Relaxed structures from a DFT study of Cl at the Σ11 (332)[1-10] symmetric tilt grain boundary in fcc Cu

They can include metastable forms and reference structures, such as a clean host or a free molecule. Learned potentials proposed many of the starting structures, and made any amorphous part.

A bicrystal and its third vector (ClCu247), relaxed in r2SCAN:
248
Lattice="10.1135 0 -0.0001 5.0567 11.8591 -0.0151 -0.0001 -0.0306 24.1932" pbc="T T T"
Cu 1.263 0.141 0.592
Cu 3.792 0.145 0.592
Cu 6.32 0.148 0.592
Cu 8.847 0.145 0.592
Cu 2.527 2.312 0.649
Cu 10.112 2.312 0.649
Cu 5.056 2.314 0.651
Cu 7.583 2.314 0.652
Cu 3.792 4.413 1.072
Cu 6.32 4.413 1.075
Cu 8.848 4.413 1.072
Cu 11.376 4.411 1.065
Cu 5.057 6.71 1.417
Cu 7.583 6.709 1.417
Cu 10.111 6.71 1.416
Cu 12.643 6.71 1.416
Cu 11.377 8.95 1.505
Cu 6.32 8.952 1.501
Cu 8.847 8.95 1.507
Cu 13.906 8.95 1.507
Cu 5.056 10.943 2.364
Cu 7.584 10.943 2.364
Cu 10.112 10.942 2.36
Cu 12.641 10.943 2.361
Cu 1.263 1.306 2.694
Cu 3.791 1.306 2.699
Cu 6.32 1.308 2.7
Cu 8.848 1.306 2.699
Cu 2.527 3.447 2.99
Cu 5.055 3.449 2.996
Cu 7.584 3.449 2.996
Cu 10.112 3.447 2.99
Cu 3.792 5.645 3.305
Cu 6.32 5.645 3.31
Cu 8.847 5.645 3.305
Cu 11.376 5.64 3.292
Cu 5.057 7.872 3.588
Cu 7.583 7.872 3.588
Cu 10.11 7.873 3.584
Cu 12.643 7.873 3.584
Cu 6.32 9.928 4.189
Cu 8.846 9.93 4.185
Cu 11.377 9.929 4.18
Cu 13.907 9.929 4.185
Cu 2.522 0.226 4.61
Cu 5.054 0.227 4.61
Cu 7.585 0.227 4.61
Cu 10.117 0.226 4.61
Cu 1.263 2.399 4.924
Cu 3.791 2.402 4.928
Cu 6.32 2.403 4.931
Cu 8.849 2.402 4.928
Cu 2.527 4.58 5.218
Cu 5.055 4.583 5.229
Cu 7.585 4.583 5.229
Cu 10.113 4.58 5.218
Cu 3.794 6.773 5.536
Cu 6.32 6.771 5.539
Cu 8.846 6.773 5.536
Cu 11.376 6.767 5.504
Cu 5.057 8.882 6.036
Cu 7.582 8.882 6.036
Cu 10.108 8.888 6.022
Cu 12.645 8.888 6.022
Cu 6.32 10.995 6.538
Cu 8.836 11.008 6.511
Cu 11.377 11.007 6.512
Cu 13.917 11.008 6.512
Cu 2.526 1.326 6.849
Cu 10.113 1.326 6.849
Cu 5.055 1.33 6.852
Cu 7.585 1.33 6.852
Cu 11.377 3.499 7.146
Cu 3.792 3.509 7.153
Cu 6.32 3.51 7.157
Cu 8.848 3.509 7.153
Cu 2.525 5.677 7.441
Cu 10.115 5.677 7.441
Cu 5.055 5.69 7.466
Cu 7.585 5.69 7.466
Cu 11.377 7.824 7.82
Cu 6.32 7.837 7.886
Cu 3.782 7.853 7.892
Cu 8.858 7.853 7.892
Cu 10.107 9.938 8.421
Cu 12.647 9.938 8.421
Cu 5.057 9.905 8.478
Cu 7.583 9.905 8.478
Cu 1.263 0.259 8.771
Cu 3.785 0.265 8.762
Cu 6.32 0.259 8.767
Cu 8.855 0.265 8.762
Cu 2.53 2.446 9.086
Cu 10.11 2.446 9.086
Cu 5.056 2.459 9.092
Cu 7.584 2.459 9.092
Cu 3.795 4.589 9.389
Cu 6.32 4.608 9.388
Cu 8.845 4.589 9.389
Cu 11.377 4.573 9.378
Cu 10.097 6.743 9.663
Cu 12.657 6.743 9.663
Cu 5.053 6.822 9.727
Cu 7.587 6.822 9.727
Cu 3.838 8.865 10.497
Cu 8.801 8.865 10.498
Cu 6.32 8.819 10.577
Cu 5.059 11.062 10.674
Cu 7.581 11.062 10.674
Cu 10.09 11.124 10.656
Cu 12.663 11.124 10.656
Cu 1.263 1.477 11.01
Cu 3.785 1.494 11.021
Cu 6.32 1.48 11.014
Cu 8.856 1.494 11.022
Cl 11.377 8.454 11.056
Cu 2.535 3.57 11.442
Cu 5.064 3.579 11.441
Cu 7.576 3.579 11.441
Cu 10.105 3.57 11.442
Cu 3.797 5.745 11.511
Cu 8.843 5.745 11.511
Cu 11.377 5.672 11.519
Cu 6.32 5.761 11.506
Cu 5.058 9.495 12.732
Cu 7.582 9.495 12.732
Cu 6.32 11.685 12.699
Cu 8.843 11.687 12.699
Cu 11.377 11.691 12.698
Cu 13.91 11.687 12.699
Cu 10.063 9.539 12.871
Cu 12.69 9.539 12.871
Cu 3.817 7.37 13.234
Cu 6.32 7.397 13.196
Cu 8.823 7.37 13.234
Cu 11.376 7.306 13.316
Cu 2.54 5.077 13.529
Cu 5.062 5.081 13.519
Cu 7.577 5.081 13.519
Cu 10.099 5.077 13.529
Cu 1.263 2.842 13.584
Cu 3.794 2.832 13.577
Cu 6.32 2.829 13.578
Cu 8.846 2.832 13.577
Cu 2.524 0.87 14.491
Cu 5.053 0.866 14.494
Cu 7.587 0.866 14.494
Cu 10.115 0.87 14.491
Cu 6.32 10.507 14.807
Cu 8.837 10.514 14.829
Cu 11.376 10.516 14.837
Cu 13.917 10.515 14.829
Cu 5.062 8.365 15.118
Cu 7.577 8.365 15.118
Cu 10.105 8.357 15.144
Cu 12.648 8.357 15.144
Cu 3.794 6.139 15.432
Cu 8.846 6.14 15.432
Cu 6.32 6.15 15.416
Cu 11.377 6.12 15.456
Cu 2.529 3.899 15.691
Cu 5.056 3.908 15.685
Cu 7.584 3.908 15.685
Cu 10.11 3.9 15.691
Cu 1.263 1.861 16.325
Cu 3.791 1.86 16.324
Cu 6.32 1.862 16.318
Cu 8.848 1.86 16.324
Cu 5.057 11.573 16.746
Cu 7.583 11.574 16.746
Cu 10.112 11.575 16.754
Cu 12.642 11.575 16.754
Cu 6.32 9.402 17.051
Cu 8.845 9.399 17.058
Cu 11.377 9.399 17.064
Cu 13.908 9.398 17.058
Cu 5.055 7.212 17.338
Cu 7.585 7.212 17.338
Cu 10.113 7.207 17.352
Cu 12.641 7.207 17.352
Cu 3.791 5.01 17.647
Cu 6.32 5.015 17.639
Cu 8.848 5.011 17.647
Cu 11.377 5.004 17.656
Cu 2.528 2.902 18.161
Cu 5.057 2.907 18.155
Cu 7.583 2.907 18.155
Cu 10.112 2.902 18.161
Cu 1.263 0.794 18.67
Cu 3.792 0.797 18.674
Cu 6.32 0.799 18.673
Cu 8.848 0.797 18.674
Cu 5.056 10.465 18.98
Cu 7.584 10.465 18.98
Cu 10.112 10.464 18.983
Cu 12.642 10.464 18.983
Cu 3.792 8.279 19.27
Cu 6.32 8.279 19.263
Cu 8.848 8.279 19.27
Cu 11.377 8.279 19.275
Cu 5.055 6.1 19.566
Cu 7.584 6.101 19.567
Cu 10.113 6.098 19.573
Cu 12.641 6.098 19.573
Cu 3.792 3.948 19.997
Cu 8.848 3.948 19.996
Cu 11.377 3.944 20
Cu 6.32 3.951 19.995
Cu 2.528 1.897 20.615
Cu 5.056 1.901 20.616
Cu 7.583 1.901 20.616
Cu 10.112 1.897 20.615
Cu 6.32 11.524 20.896
Cu 8.848 11.524 20.897
Cu 11.377 11.525 20.896
Cu 13.905 11.524 20.897
Cu 5.056 9.32 21.203
Cu 7.584 9.32 21.204
Cu 10.112 9.322 21.208
Cu 12.641 9.322 21.208
Cu 3.791 7.177 21.492
Cu 6.32 7.177 21.491
Cu 8.849 7.177 21.492
Cu 11.377 7.178 21.495
Cu 2.527 4.956 21.822
Cu 5.055 4.957 21.819
Cu 7.585 4.957 21.82
Cu 10.113 4.956 21.822
Cu 3.791 2.974 22.702
Cu 6.32 2.977 22.704
Cu 8.848 2.974 22.703
Cu 11.376 2.971 22.7
Cu 2.527 0.728 22.781
Cu 5.055 0.732 22.78
Cu 7.584 0.732 22.78
Cu 10.113 0.729 22.781
Cu 6.32 10.281 23.121
Cu 8.847 10.282 23.125
Cu 11.377 10.283 23.126
Cu 13.907 10.282 23.124
Cu 5.055 8.179 23.549
Cu 7.585 8.179 23.549
Cu 3.792 6.01 23.598
Cu 6.32 6.008 23.597
Cu 8.848 6.01 23.598
Cu 11.377 6.013 23.599
Cu 10.111 8.182 23.551
Cu 12.642 8.182 23.551
